Relaxed structures: F-43m BP(111)B on P-3m1 SnSe2(0001)

4 cells of BP(111)B on 3 of SnSe2(0001), with [1-10] along [1-100]; the film is strained by +3.7% and +3.7% in the plane and −0.8% along its normal. The learned potential PET-MAD placed the film on the substrate, for up to three pairs of terminations. DFT then relaxed up to 6 Å on each side of the interface, with the rest of the substrate held and the rest of the film rigid, and the same atoms of each slab alone.

The interface (36 B, 36 P, 24 Se and 12 Sn atoms), relaxed in r2SCAN+rVV10:
108
Lattice="0 6.6416 0 -5.7518 -3.3208 0 0 0 60.48" pbc="T T F"
Se -3.827 -2.209 7.174
Se -5.744 1.112 7.174
Se -1.91 1.112 7.174
Sn -3.827 0.003 8.742
Sn -5.744 3.324 8.742
Sn -1.909 3.324 8.742
Se -5.747 -1.104 10.316
Se -1.912 -1.104 10.316
Se -3.83 2.217 10.316
Se -3.834 -2.214 13.349
Se -1.917 1.107 13.349
Se 0 4.428 13.349
Sn -3.834 0 14.924
Sn 0 0 14.924
Sn -1.917 3.321 14.924
Se -1.917 -1.107 16.5
Se -3.834 2.214 16.5
Se 0 2.214 16.5
Se -3.834 -2.214 19.569
Se -1.917 1.107 19.569
Se 0 4.428 19.569
Sn -3.834 0 21.145
Sn 0 0 21.145
Sn -1.917 3.321 21.145
Se -1.917 -1.107 22.72
Se -3.834 2.214 22.72
Se 0 2.214 22.72
Se -5.702 -3.195 25.691
Se -1.874 3.259 25.686
Se -3.913 0.106 26.148
Sn -1.79 5.502 26.897
Sn -3.843 2.495 27.436
Sn -0.161 2.255 27.757
Se -0.782 5.053 29.262
Se -2.304 2.022 30.124
Se -3.937 -1.262 30.174
B -2.227 4.11 30.456
P -4.718 2.632 32.249
P -1.866 1.095 32.311
P -4.594 -0.746 32.358
P -1.822 4.311 32.351
B -3.762 1.012 32.943
B -0.824 2.667 32.925
B -0.856 6.002 32.87
B -3.732 4.231 33.026
P -3.737 0.984 34.913
P -0.83 2.659 34.911
P -0.887 6.003 34.88
P -3.73 4.294 34.955
B -5.654 1.01 35.537
B -5.65 -2.329 35.553
B -2.783 -0.67 35.564
B -2.766 2.642 35.551
P -5.651 -2.328 37.517
P -2.776 -0.667 37.517
P -5.651 0.993 37.517
P -2.776 2.653 37.517
B -4.692 -0.668 38.148
B -1.816 0.993 38.148
B -4.692 2.653 38.148
B -1.816 4.313 38.148
P -4.693 -0.667 40.11
P -1.817 0.993 40.11
P -4.693 2.653 40.11
P -1.817 4.314 40.11
B -3.733 0.993 40.74
B -0.857 2.653 40.74
B -3.733 4.313 40.74
B -0.857 5.974 40.74
P -3.734 0.993 42.702
P -0.858 2.653 42.702
P -3.734 4.314 42.702
P -0.858 5.974 42.702
B -5.65 -2.328 43.332
B -2.775 -0.668 43.332
B -5.65 0.993 43.332
B -2.775 2.653 43.332
P -5.651 -2.328 45.294
P -2.776 -0.667 45.294
P -5.651 0.993 45.294
P -2.776 2.653 45.294
B -4.692 -0.668 45.924
B -1.816 0.993 45.924
B -4.692 2.653 45.924
B -1.816 4.313 45.924
P -4.693 -0.667 47.886
P -1.817 0.993 47.886
P -4.693 2.653 47.886
P -1.817 4.314 47.886
B -3.733 0.993 48.517
B -0.857 2.653 48.517
B -3.733 4.313 48.517
B -0.857 5.974 48.517
P -3.729 0.993 50.48
P -0.861 2.647 50.48
P -3.734 4.313 50.48
P -0.863 5.978 50.481
B -5.657 -2.33 51.116
B -2.773 -0.664 51.119
B -5.651 0.992 51.071
B -2.771 2.647 51.116
P -5.658 0.997 53.106
P -5.69 -2.324 53.162
P -2.764 -0.634 53.165
P -2.769 2.638 53.159
B -4.66 -0.727 53.323
B -4.661 2.725 53.32
B -1.896 4.321 53.322

The strained slab of F-43m BP(111)B alone (36 B and 36 P atoms), relaxed in r2SCAN+rVV10:
72
Lattice="0 6.6416 0 -5.7518 -3.3208 0 0 0 35.84" pbc="T T F"
B -3.713 0.98 7.019
P -1.796 4.301 7.581
P -4.63 -0.61 7.791
P -1.878 0.98 7.791
P -4.63 2.569 7.792
B -0.883 2.72 8.35
B -3.621 4.301 8.35
B -0.883 5.881 8.35
B -3.712 0.98 8.734
P -0.836 2.636 10.361
P -3.717 4.299 10.361
P -0.837 5.962 10.362
P -3.714 0.978 10.568
B -5.631 -2.343 11.024
B -2.744 -0.701 11.054
B -5.653 0.978 11.054
B -2.744 2.658 11.054
P -5.63 -2.342 13.014
P -2.754 -0.682 13.014
P -5.63 0.978 13.014
P -2.754 2.639 13.014
B -4.671 -0.682 13.645
B -1.795 0.978 13.645
B -4.671 2.639 13.645
B -1.795 4.299 13.645
P -4.672 -0.682 15.607
P -1.796 0.979 15.607
P -4.672 2.639 15.607
P -1.796 4.299 15.607
B -3.712 0.978 16.237
B -0.836 2.639 16.237
B -3.712 4.299 16.237
B -0.836 5.959 16.237
P -3.713 0.978 18.199
P -0.837 2.639 18.199
P -3.713 4.299 18.199
P -0.837 5.96 18.199
B -5.629 -2.343 18.829
B -2.753 -0.682 18.829
B -5.629 0.978 18.829
B -2.753 2.639 18.829
P -5.63 -2.342 20.791
P -2.754 -0.682 20.791
P -5.63 0.978 20.791
P -2.754 2.639 20.791
B -4.671 -0.682 21.421
B -1.795 0.978 21.421
B -4.671 2.639 21.421
B -1.795 4.299 21.421
P -4.672 -0.682 23.383
P -1.796 0.979 23.383
P -4.672 2.639 23.383
P -1.796 4.299 23.383
B -3.712 0.978 24.014
B -0.836 2.639 24.014
B -3.712 4.299 24.014
B -0.836 5.959 24.014
P -3.707 0.978 25.977
P -0.84 2.632 25.977
P -3.712 4.298 25.977
P -0.842 5.963 25.978
B -5.635 -2.345 26.613
B -2.752 -0.678 26.616
B -5.63 0.977 26.568
B -2.75 2.633 26.613
P -5.636 0.982 28.603
P -5.668 -2.338 28.659
P -2.743 -0.648 28.662
P -2.748 2.623 28.656
B -4.638 -0.742 28.82
B -4.64 2.711 28.817
B -1.875 4.307 28.819

The interface (36 B, 36 P, 24 Se and 12 Sn atoms), relaxed in r2SCAN+rVV10:
108
Lattice="0 6.6416 0 -5.7518 -3.3208 0 0 0 60.48" pbc="T T F"
Se -3.827 -2.209 6.715
Se -5.744 1.112 6.715
Se -1.91 1.112 6.715
Sn -3.827 0.003 8.283
Sn -5.744 3.324 8.283
Sn -1.909 3.324 8.283
Se -5.747 -1.104 9.856
Se -1.912 -1.104 9.856
Se -3.83 2.217 9.856
Se -3.834 -2.214 12.889
Se -1.917 1.107 12.889
Se 0 4.428 12.889
Sn -3.834 0 14.465
Sn 0 0 14.465
Sn -1.917 3.321 14.465
Se -1.917 -1.107 16.04
Se -3.834 2.214 16.04
Se 0 2.214 16.04
Se -3.834 -2.214 19.109
Se -1.917 1.107 19.109
Se 0 4.428 19.109
Sn -3.834 0 20.685
Sn 0 0 20.685
Sn -1.917 3.321 20.685
Se -1.917 -1.107 22.26
Se -3.834 2.214 22.26
Se 0 2.214 22.26
Se -3.745 -2.159 25.203
Se -1.975 1.058 25.269
Se -0.087 4.412 25.275
Sn -5.644 -3.257 26.708
Sn -1.939 3.239 26.838
Sn -3.923 0.039 26.851
Se -3.861 2.291 28.42
Se -5.732 -1.165 28.452
Se -1.88 5.539 28.567
P -4.797 0.517 30.797
P -1.881 2.194 30.807
P -1.863 5.429 30.896
B -0.899 3.782 31.574
B -3.455 -0.51 31.725
B -1.672 0.523 31.733
B -3.435 1.519 31.752
P -0.93 3.822 33.54
P -3.78 -1.125 33.573
P -0.974 0.495 33.576
P -3.783 2.119 33.581
B -5.723 -1.16 34.169
B -5.723 2.154 34.179
B -2.842 3.817 34.177
B -2.847 0.497 34.304
P -5.722 -1.161 36.182
P -2.846 0.5 36.182
P -5.722 2.16 36.182
P -2.846 3.82 36.182
B -4.762 0.499 36.813
B -1.887 2.16 36.813
B -4.762 3.82 36.813
B -1.887 5.48 36.813
P -4.763 0.5 38.775
P -1.887 2.16 38.775
P -4.763 3.82 38.775
P -1.887 5.481 38.775
B -3.804 -1.161 39.405
B -0.928 0.499 39.405
B -3.804 2.16 39.405
B -0.928 3.82 39.405
P -3.805 -1.161 41.367
P -0.929 0.5 41.367
P -3.805 2.16 41.367
P -0.929 3.82 41.367
B -5.721 -1.161 41.997
B -2.845 0.499 41.997
B -5.721 2.16 41.997
B -2.845 3.82 41.997
P -5.722 -1.161 43.959
P -2.846 0.5 43.959
P -5.722 2.16 43.959
P -2.846 3.82 43.959
B -4.762 0.499 44.589
B -1.887 2.16 44.589
B -4.762 3.82 44.589
B -1.887 5.48 44.589
P -4.763 0.5 46.551
P -1.887 2.16 46.551
P -4.763 3.82 46.551
P -1.887 5.481 46.551
B -3.804 -1.161 47.182
B -0.928 0.499 47.182
B -3.804 2.16 47.182
B -0.928 3.82 47.182
P -0.939 0.518 49.138
P -3.784 2.159 49.136
P -0.94 3.802 49.137
P -3.805 -1.162 49.198
B -5.721 2.159 49.552
B -5.719 -1.161 49.836
B -2.847 0.496 49.835
B -2.847 3.821 49.835
P -5.723 2.16 51.414
P -5.726 -1.158 51.935
P -2.847 0.503 51.933
P -2.848 3.82 51.933
B -1.889 2.162 52.133
B -4.872 0.69 52.392
B -4.875 3.632 52.386
B -1.671 5.481 52.387
P -5.723 2.163 53.791

The strained slab of F-43m BP(111)B alone (36 B and 36 P atoms), relaxed in r2SCAN+rVV10:
72
Lattice="0 6.6416 0 -5.7518 -3.3208 0 0 0 36" pbc="T T F"
P -4.82 0.479 6.566
P -1.872 2.181 6.567
P -1.873 5.419 6.567
B -3.562 -0.745 7.342
B -1.442 0.479 7.342
B -3.562 1.703 7.342
B -0.937 3.8 7.354
P -3.82 -1.192 9.228
P -0.925 0.48 9.229
P -3.819 2.15 9.229
P -0.937 3.801 9.262
B -5.733 -1.176 9.867
B -2.855 0.479 9.87
B -5.733 2.136 9.867
B -2.849 3.8 9.867
P -5.731 -1.183 11.836
P -2.855 0.478 11.836
P -5.731 2.138 11.836
P -2.855 3.799 11.836
B -4.771 0.477 12.466
B -1.895 2.138 12.466
B -4.771 3.798 12.466
B -1.895 5.459 12.466
P -4.772 0.478 14.428
P -1.896 2.138 14.428
P -4.772 3.799 14.428
P -1.896 5.459 14.428
B -3.813 -1.183 15.059
B -0.937 0.477 15.059
B -3.813 2.138 15.059
B -0.937 3.798 15.059
P -3.814 -1.183 17.021
P -0.938 0.478 17.021
P -3.814 2.138 17.021
P -0.938 3.799 17.021
B -5.73 -1.183 17.651
B -2.854 0.477 17.651
B -5.73 2.138 17.651
B -2.854 3.798 17.651
P -5.731 -1.183 19.613
P -2.855 0.478 19.613
P -5.731 2.138 19.613
P -2.855 3.799 19.613
B -4.771 0.477 20.243
B -1.895 2.138 20.243
B -4.771 3.798 20.243
B -1.895 5.459 20.243
P -4.772 0.478 22.205
P -1.896 2.138 22.205
P -4.772 3.799 22.205
P -1.896 5.459 22.205
B -3.813 -1.183 22.835
B -0.937 0.477 22.835
B -3.813 2.138 22.835
B -0.937 3.798 22.835
P -0.948 0.496 24.791
P -3.793 2.137 24.79
P -0.949 3.78 24.791
P -3.813 -1.184 24.851
B -5.73 2.137 25.206
B -5.728 -1.182 25.49
B -2.856 0.474 25.489
B -2.856 3.8 25.489
P -5.732 2.138 27.068
P -5.735 -1.18 27.588
P -2.856 0.481 27.587
P -2.857 3.798 27.587
B -1.898 2.14 27.787
B -4.881 0.669 28.045
B -4.884 3.611 28.04
B -1.68 5.46 28.041
P -5.732 2.141 29.445
